Relaxed structures: P-3m1 ZrSe2(0001) on P42/mnm MgF2(100)

8 cells of ZrSe2(0001) on 7 of MgF2(100), with [14-50] along [02-1]; the film is strained by +1.3% and −3.9% in the plane and +2.5% along its normal. The learned potential PET-MAD placed the film on the substrate, for up to three pairs of terminations. DFT then relaxed up to 6 Å on each side of the interface, with the rest of the substrate held and the rest of the film rigid, and the same atoms of each slab alone.

The interface (112 F, 56 Mg, 64 Se and 32 Zr atoms), relaxed in r2SCAN+rVV10:
264
Lattice="3.0267 9.1727 0 -9.08 4.5863 0 0 0 56" pbc="T T F"
F -3.028 1.638 6.627
F -0.001 1.638 6.627
F -6.054 6.224 6.627
F -3.028 6.224 6.627
F -0.001 6.224 6.627
F -6.054 10.811 6.627
F -3.028 10.811 6.627
Mg -1.514 2.237 7.609
Mg -7.567 6.823 7.609
Mg -4.541 6.823 7.609
Mg -1.514 6.823 7.609
Mg 1.513 6.823 7.609
Mg -4.541 11.409 7.609
Mg -1.514 11.409 7.609
F -6.054 3.308 8.456
F -3.027 3.308 8.456
F 0 3.308 8.456
F -6.054 7.894 8.456
F -3.027 7.894 8.456
F 0 7.894 8.456
F -6.054 12.48 8.456
F -1.514 0.953 9.069
F -7.567 5.539 9.069
F -4.541 5.539 9.069
F -1.514 5.539 9.069
F 1.513 5.539 9.069
F -4.541 10.126 9.069
F -1.514 10.126 9.069
Mg -0.001 0.003 9.947
Mg -6.054 4.589 9.947
Mg -3.027 4.589 9.947
Mg -0.001 4.589 9.947
Mg -6.054 9.176 9.947
Mg -3.027 9.176 9.947
Mg -0.001 9.176 9.947
F -4.54 3.659 10.835
F -1.514 3.66 10.835
F -7.567 8.246 10.835
F -4.54 8.246 10.835
F -1.514 8.246 10.835
F 1.513 8.246 10.835
F -4.54 12.832 10.835
F 0 1.375 11.356
F -6.053 5.961 11.356
F -3.027 5.961 11.356
F 0 5.961 11.356
F -6.053 10.547 11.356
F -3.027 10.547 11.356
F 0 10.548 11.356
Mg -4.54 2.293 12.256
Mg -1.513 2.293 12.256
Mg -7.567 6.88 12.256
Mg -4.54 6.88 12.256
Mg -1.513 6.88 12.256
Mg 1.513 6.88 12.256
Mg -4.54 11.466 12.256
F -6.053 3.198 13.161
F -3.027 3.198 13.161
F 0 3.198 13.161
F -6.053 7.784 13.161
F -3.027 7.784 13.161
F 0 7.784 13.161
F -6.053 12.371 13.161
F -1.513 0.905 13.645
F -7.567 5.491 13.645
F -4.54 5.491 13.645
F -1.513 5.491 13.645
F 1.513 5.491 13.645
F -4.54 10.078 13.645
F -1.513 10.078 13.645
Mg 0 0 14.55
Mg -6.053 4.586 14.55
Mg -3.027 4.586 14.55
Mg 0 4.586 14.55
Mg -6.053 9.173 14.55
Mg -3.027 9.173 14.55
Mg 0 9.173 14.55
F -4.54 3.682 15.454
F -1.513 3.682 15.454
F -7.567 8.268 15.454
F -4.54 8.268 15.454
F -1.513 8.268 15.454
F 1.513 8.268 15.454
F -4.54 12.854 15.454
F 0 1.388 15.938
F -6.053 5.975 15.938
F -3.027 5.975 15.938
F 0 5.975 15.938
F -6.053 10.561 15.938
F -3.027 10.561 15.938
F 0 10.561 15.938
Mg -4.54 2.293 16.843
Mg -1.513 2.293 16.843
Mg -7.567 6.88 16.843
Mg -4.54 6.88 16.843
Mg -1.513 6.88 16.843
Mg 1.513 6.88 16.843
Mg -4.54 11.466 16.843
F -6.053 3.198 17.748
F -3.027 3.198 17.748
F 0 3.198 17.748
F -6.053 7.784 17.748
F -3.027 7.784 17.748
F 0 7.784 17.748
F -6.053 12.371 17.748
F -1.513 0.905 18.231
F -7.567 5.491 18.231
F -4.54 5.491 18.231
F -1.513 5.491 18.231
F 1.513 5.491 18.231
F -4.54 10.078 18.231
F -1.513 10.078 18.231
Mg 0 0 19.136
Mg -6.053 4.586 19.136
Mg -3.027 4.586 19.136
Mg 0 4.586 19.136
Mg -6.053 9.173 19.136
Mg -3.027 9.173 19.136
Mg 0 9.173 19.136
F -4.542 3.655 20.017
F -1.51 3.656 20.02
F -7.563 8.245 20.028
F -4.542 8.248 20.031
F -1.515 8.25 20.029
F 1.513 8.249 20.027
F -4.543 12.832 20.024
F 0.008 1.354 20.571
F -6.048 5.943 20.579
F -3.028 5.946 20.581
F -0.005 5.95 20.574
F -6.059 10.536 20.568
F -3.032 10.526 20.568
F 0.001 10.523 20.567
Mg -1.508 2.293 21.444
Mg -4.547 11.471 21.449
Mg -1.516 11.464 21.441
Mg -7.562 6.884 21.455
Mg -4.541 6.894 21.461
Mg -1.515 6.902 21.457
Mg 1.511 6.897 21.452
F -6.059 3.266 22.274
F -3.025 3.27 22.252
F 0.007 3.267 22.286
F -6.056 7.851 22.321
F -3.032 7.856 22.316
F 0.001 7.858 22.316
F -6.054 12.439 22.311
F 1.514 5.621 22.941
F -1.509 1.03 22.951
F -7.564 5.617 22.967
F -4.545 5.627 22.971
F -1.518 5.634 22.956
F -4.544 10.203 22.955
F -1.517 10.204 22.952
Mg -3.03 4.516 23.723
Mg -0.005 4.542 23.745
Mg -6.05 4.506 23.756
Mg -6.059 9.13 23.786
Mg -3.032 9.127 23.79
Mg -0.001 9.134 23.79
Mg -6.049 13.704 23.79
F -4.525 3.769 24.616
F -1.522 3.812 24.621
F -7.551 3.842 24.703
F -7.59 8.507 24.728
F -4.549 8.485 24.744
F -1.516 8.464 24.721
F 1.513 8.487 24.739
Se -5.001 4.353 27.543
Se -8.78 4.936 27.508
Se 1.043 6.625 27.482
Se -2.743 7.188 27.504
Se -6.51 7.757 27.536
Se -0.456 10.096 27.478
Se -4.248 10.658 27.473
Se -1.208 3.756 27.557
Zr -2.493 9.332 29.05
Zr 0.535 2.46 29.137
Zr -3.25 3.035 29.115
Zr -7.035 3.604 29.092
Zr -0.981 5.896 29.099
Zr -4.764 6.473 29.136
Zr 1.29 8.762 29.06
Zr -6.277 9.904 29.067
Se -1.507 1.691 30.689
Se 0.788 4.598 30.691
Se -3 5.154 30.705
Se -6.796 5.713 30.709
Se -0.742 8.037 30.657
Se -4.513 8.619 30.674
Se -2.263 11.444 30.669
Se -6.048 12.034 30.657
Se -1.261 3.854 33.719
Se -5.044 4.427 33.719
Se -8.827 5 33.719
Se 1.009 6.72 33.719
Se -2.774 7.293 33.719
Se -6.557 7.867 33.719
Se -0.504 10.16 33.719
Se -4.287 10.733 33.719
Zr 0.497 2.535 35.312
Zr -3.287 3.108 35.312
Zr -7.07 3.682 35.312
Zr -1.017 5.975 35.312
Zr -4.8 6.548 35.312
Zr 1.253 8.842 35.312
Zr -2.53 9.415 35.312
Zr -6.313 9.988 35.312
Se -1.531 1.789 36.906
Se 0.739 4.655 36.906
Se -3.044 5.229 36.906
Se -6.827 5.802 36.906
Se -0.774 8.095 36.906
Se -4.557 8.668 36.906
Se -2.287 11.535 36.906
Se -6.071 12.108 36.906
Se -1.261 3.854 40.064
Se -5.044 4.427 40.064
Se -8.827 5 40.064
Se 1.009 6.72 40.064
Se -2.774 7.293 40.064
Se -6.557 7.867 40.064
Se -0.504 10.16 40.064
Se -4.287 10.733 40.064
Zr 0.497 2.535 41.657
Zr -3.287 3.108 41.657
Zr -7.07 3.682 41.657
Zr -1.017 5.975 41.657
Zr -4.8 6.548 41.657
Zr 1.253 8.842 41.657
Zr -2.53 9.415 41.657
Zr -6.313 9.988 41.657
Se -1.531 1.789 43.251
Se 0.739 4.655 43.251
Se -3.044 5.229 43.251
Se -6.827 5.802 43.251
Se -0.774 8.095 43.251
Se -4.557 8.668 43.251
Se -2.287 11.535 43.251
Se -6.071 12.108 43.251
Se -1.291 3.922 46.259
Se -5.074 4.496 46.259
Se -8.857 5.069 46.259
Se 0.979 6.789 46.259
Se -2.804 7.362 46.259
Se -6.587 7.936 46.259
Se -0.534 10.229 46.259
Se -4.317 10.802 46.259
Zr 0.469 2.62 47.84
Zr -3.314 3.193 47.84
Zr -7.098 3.767 47.84
Zr -1.044 6.06 47.84
Zr -4.828 6.633 47.84
Zr 1.226 8.926 47.84
Zr -2.558 9.5 47.84
Zr -6.341 10.073 47.84
Se -1.566 1.873 49.427
Se 0.704 4.74 49.427
Se -3.079 5.313 49.427
Se -6.862 5.886 49.427
Se -0.809 8.18 49.427
Se -4.592 8.753 49.427
Se -2.322 11.619 49.427
Se -6.106 12.193 49.427

The strained slab of P-3m1 ZrSe2(0001) alone (64 Se and 32 Zr atoms), relaxed in r2SCAN+rVV10:
96
Lattice="3.0267 9.1727 0 -9.08 4.5863 0 0 0 35.84" pbc="T T F"
Se -1.238 3.767 6.98
Se -5.022 4.34 6.978
Se -8.806 4.913 6.981
Se 1.031 6.633 6.981
Se -2.752 7.208 6.979
Se -6.537 7.78 6.979
Se -0.482 10.073 6.98
Se -4.267 10.647 6.981
Zr 0.511 2.446 8.567
Zr -3.273 3.019 8.566
Zr -7.055 3.594 8.568
Zr -1.004 5.886 8.568
Zr -4.787 6.462 8.563
Zr 1.266 8.754 8.569
Zr -2.517 9.327 8.567
Zr -6.3 9.902 8.569
Se -1.514 1.718 10.148
Se 0.754 4.583 10.149
Se -3.029 5.157 10.146
Se -6.811 5.732 10.147
Se -0.76 8.023 10.148
Se -4.54 8.596 10.147
Se -2.271 11.463 10.148
Se -6.054 12.037 10.149
Se -1.277 3.854 13.154
Se -5.061 4.427 13.154
Se -8.844 5 13.154
Se 0.993 6.72 13.154
Se -2.791 7.293 13.154
Se -6.574 7.867 13.154
Se -0.521 10.16 13.154
Se -4.304 10.733 13.154
Zr 0.48 2.535 14.747
Zr -3.303 3.109 14.747
Zr -7.087 3.682 14.747
Zr -1.033 5.975 14.747
Zr -4.817 6.548 14.747
Zr 1.237 8.842 14.747
Zr -2.547 9.415 14.747
Zr -6.33 9.988 14.747
Se -1.548 1.789 16.34
Se 0.722 4.656 16.34
Se -3.061 5.229 16.34
Se -6.844 5.802 16.34
Se -0.791 8.095 16.34
Se -4.574 8.669 16.34
Se -2.304 11.535 16.34
Se -6.088 12.108 16.34
Se -1.277 3.854 19.498
Se -5.061 4.427 19.498
Se -8.844 5 19.498
Se 0.993 6.72 19.498
Se -2.791 7.293 19.498
Se -6.574 7.867 19.498
Se -0.521 10.16 19.498
Se -4.304 10.733 19.498
Zr 0.48 2.535 21.092
Zr -3.303 3.109 21.092
Zr -7.087 3.682 21.092
Zr -1.033 5.975 21.092
Zr -4.817 6.548 21.092
Zr 1.237 8.842 21.092
Zr -2.547 9.415 21.092
Zr -6.33 9.988 21.092
Se -1.548 1.789 22.685
Se 0.722 4.656 22.685
Se -3.061 5.229 22.685
Se -6.844 5.802 22.685
Se -0.791 8.095 22.685
Se -4.574 8.669 22.685
Se -2.304 11.535 22.685
Se -6.088 12.108 22.685
Se -1.307 3.923 25.694
Se -5.091 4.496 25.694
Se -8.874 5.069 25.694
Se 0.963 6.789 25.694
Se -2.821 7.362 25.694
Se -6.604 7.936 25.694
Se -0.551 10.229 25.694
Se -4.334 10.802 25.694
Zr 0.452 2.62 27.274
Zr -3.331 3.194 27.274
Zr -7.114 3.767 27.274
Zr -1.061 6.06 27.274
Zr -4.844 6.633 27.274
Zr 1.209 8.927 27.274
Zr -2.574 9.5 27.274
Zr -6.358 10.073 27.274
Se -1.583 1.873 28.862
Se 0.687 4.74 28.862
Se -3.096 5.313 28.862
Se -6.879 5.886 28.862
Se -0.826 8.18 28.862
Se -4.609 8.753 28.862
Se -2.339 11.619 28.862
Se -6.123 12.193 28.862
